Relaxed crystal structures

MoO3 (P21/c), relaxed in r2SCAN:
{"group": "P2_1/n", "cell": {"a": 7.192, "b": 7.62, "c": 7.833, "beta": 91.11}, "sites": [["Mo", "4e", 0.25, 0.035, 0.2916], ["Mo", "4e", 0.2488, 0.0436, 0.7871], ["O", "4e", -0.002, 0.0359, 0.2123], ["O", "4e", 1.0007, 0.4646, 0.217], ["O", "4e", 0.2827, 0.261, 0.2927], ["O", "4e", 0.2072, 0.261, 0.7296], ["O", "4e", 0.2899, 0.0535, 0.0039], ["O", "4e", 0.2899, 0.4865, 0.9976]]}

Gd16O25 (R3), relaxed in r2SCAN:
{"group": "R3", "cell": {"a": 15.327, "c": 9.329}, "sites": [["Gd", "3a", 0, 0, 0.5], ["Gd", "9b", 0.0046, 0.503, 0.5236], ["Gd", "9b", 0.1, 0.1669, 0.1709], ["Gd", "9b", 0.8955, 0.8225, 0.872], ["Gd", "9b", 0.8986, 0.3245, 0.876], ["Gd", "9b", 0.103, 0.6791, 0.1688], ["O", "3a", 0, 0, 0.2505], ["O", "9b", 0.9165, 0.073, 0.6292], ["O", "9b", 0.0894, 0.922, 0.4133], ["O", "9b", 0.1742, 0.602, 0.5812], ["O", "9b", 0.8425, 0.4022, 0.4563], ["O", "9b", 0.5188, 0.9938, 0.2754], ["O", "9b", 0.4805, 0.0024, 0.769], ["O", "9b", 0.3987, 0.3356, 0.5952], ["O", "9b", 0.6021, 0.6661, 0.4487]]}

Gd25Mo3O48 (R-3), relaxed in r2SCAN:
{"group": "R-3", "cell": {"a": 19.887, "c": 9.449}, "sites": [["Gd", "3a", 0, 0, 0], ["Mo", "9e", 0.5, 0, 0], ["Gd", "18f", 0.9376, 0.7953, 0.018], ["Gd", "18f", 0.4407, 0.7951, 0.0171], ["Gd", "18f", 0.9388, 0.2954, 0.0231], ["Gd", "18f", 0.4387, 0.2955, 0.0173], ["O", "18f", 0.8889, 0.9744, 0.1119], ["O", "18f", 0.4111, 0.9819, 0.1143], ["O", "18f", 0.9135, 0.4862, 0.1095], ["O", "18f", 0.4074, 0.4809, 0.1063], ["O", "18f", 0.9243, 0.7756, 0.2687], ["O", "18f", 0.4287, 0.7779, 0.2679], ["O", "18f", 0.9299, 0.2798, 0.2677], ["O", "18f", 0.4268, 0.2798, 0.261]]}

MoO3 (P212121), relaxed in r2SCAN:
{"group": "P2_12_12_1", "cell": {"a": 7.298, "b": 12.756, "c": 7.759}, "sites": [["Mo", "4a", 0.2872, 0.5024, 0.0333], ["Mo", "4a", 0.4787, 0.2327, 0.9652], ["Mo", "4a", 0.9812, 0.733, 0.9661], ["O", "4a", 0.2455, 0.213, 1.025], ["O", "4a", 0.4332, 0.3924, 0.0152], ["O", "4a", 0.0677, 0.3958, 0.022], ["O", "4a", 0.2487, 0.7871, -0.0259], ["O", "4a", 0.4379, 0.608, 0.9874], ["O", "4a", 0.0718, 0.6043, 0.9816], ["O", "4a", 0.2564, 0.5152, 0.2538], ["O", "4a", 0.5341, 0.2467, 0.2461], ["O", "4a", 1.0368, 0.7463, 0.2455]]}

MoO3 (P212121), relaxed in r2SCAN:
{"group": "P2_12_12_1", "cell": {"a": 12.075, "b": 11.96, "c": 7.854}, "sites": [["Mo", "4a", 0.254, 0.4863, 0.9541], ["Mo", "4a", 0.3372, 0.2016, 0.039], ["Mo", "4a", 0.0526, 0.0665, 0.9628], ["Mo", "4a", 0.1901, 0.789, 0.038], ["Mo", "4a", 0.4706, 0.9148, 0.9599], ["O", "4a", 0.3901, 0.0693, 0.9776], ["O", "4a", 0.1793, 0.1397, 0.9681], ["O", "4a", 0.1031, 0.929, 0.0175], ["O", "4a", 0.3183, 0.8626, 0.0366], ["O", "4a", 0.246, 0.3421, 0.017], ["O", "4a", 0.9012, 1.0087, 0.0455], ["O", "4a", 0.2425, 0.6545, 0.9755], ["O", "4a", 0.595, -0.0048, 0.9612], ["O", "4a", 0.4581, 0.2876, 0.032], ["O", "4a", 0.0339, 0.7138, 0.9848], ["O", "4a", 0.2768, 0.5173, 0.2406], ["O", "4a", 0.3163, 0.1839, 0.2546], ["O", "4a", 0.0542, 0.1012, 0.245], ["O", "4a", 0.1679, 0.7702, 0.2521], ["O", "4a", 0.4715, 0.9485, 0.2482]]}

MoO3 (P212121), relaxed in r2SCAN:
{"group": "P2_12_12_1", "cell": {"a": 12.672, "b": 12.479, "c": 7.19}, "sites": [["Mo", "4a", 0.2752, 0.4783, 0.9984], ["Mo", "4a", 0.359, 0.1964, -0.0019], ["Mo", "4a", 0.0756, 0.0658, 1.0027], ["Mo", "4a", 0.2133, 0.7852, -0.0025], ["Mo", "4a", 0.4932, 0.9119, 1.001], ["O", "4a", 0.4058, 0.0677, 0.9655], ["O", "4a", 0.1902, 0.1378, 0.9675], ["O", "4a", 0.1215, 0.9373, 0.0382], ["O", "4a", 0.3297, 0.8553, 0.0337], ["O", "4a", 0.2642, 0.3424, 0.0424], ["O", "4a", 0.9093, 1.0088, 0.0389], ["O", "4a", 0.2586, 0.6562, 0.9611], ["O", "4a", 0.6049, -0.0108, 0.9651], ["O", "4a", 0.4702, 0.2743, 0.0296], ["O", "4a", 0.0491, 0.7127, 0.9656], ["O", "4a", 0.2711, 0.5229, 0.2509], ["O", "4a", 0.3172, 0.1771, 0.2523], ["O", "4a", 0.049, 0.1055, 0.2505], ["O", "4a", 0.1691, 0.7688, 0.2477], ["O", "4a", 0.4691, 0.9459, 0.2542]]}

MoO3 (P21212), relaxed in r2SCAN:
{"group": "P2_12_12", "cell": {"a": 20.241, "b": 7.722, "c": 7.329}, "sites": [["Mo", "4c", 0.7521, 0.782, 0.0365], ["Mo", "4c", 0.9191, 0.7823, 0.2343], ["Mo", "4c", 0.8979, 0.716, 0.7318], ["Mo", "4c", 0.5817, 0.7162, 0.2274], ["Mo", "4c", 0.6035, 0.7831, 0.7254], ["O", "4c", 0.8172, 0.7324, 0.1875], ["O", "4c", 0.8166, 0.7254, 0.82], ["O", "4c", 0.6825, 0.7713, 0.181], ["O", "4c", 0.6844, 0.7765, 0.8131], ["O", "4c", 0.9289, 0.7228, 0.0018], ["O", "4c", 0.886, 0.7742, 0.499], ["O", "4c", 0.5718, 0.7747, -0.0054], ["O", "4c", 0.6148, 0.7245, 0.492], ["O", "4c", 0.0025, 0.7735, 0.3043], ["O", "4c", -0.0021, 0.7737, 0.7035], ["O", "4c", 0.7624, 0.0035, 1.0049], ["O", "4c", 0.9035, 0.0028, 0.219], ["O", "4c", 0.5877, 0.0033, 0.7099], ["O", "4c", 0.9035, 0.9957, 0.788], ["O", "4c", 0.587, 0.9958, 0.284]]}
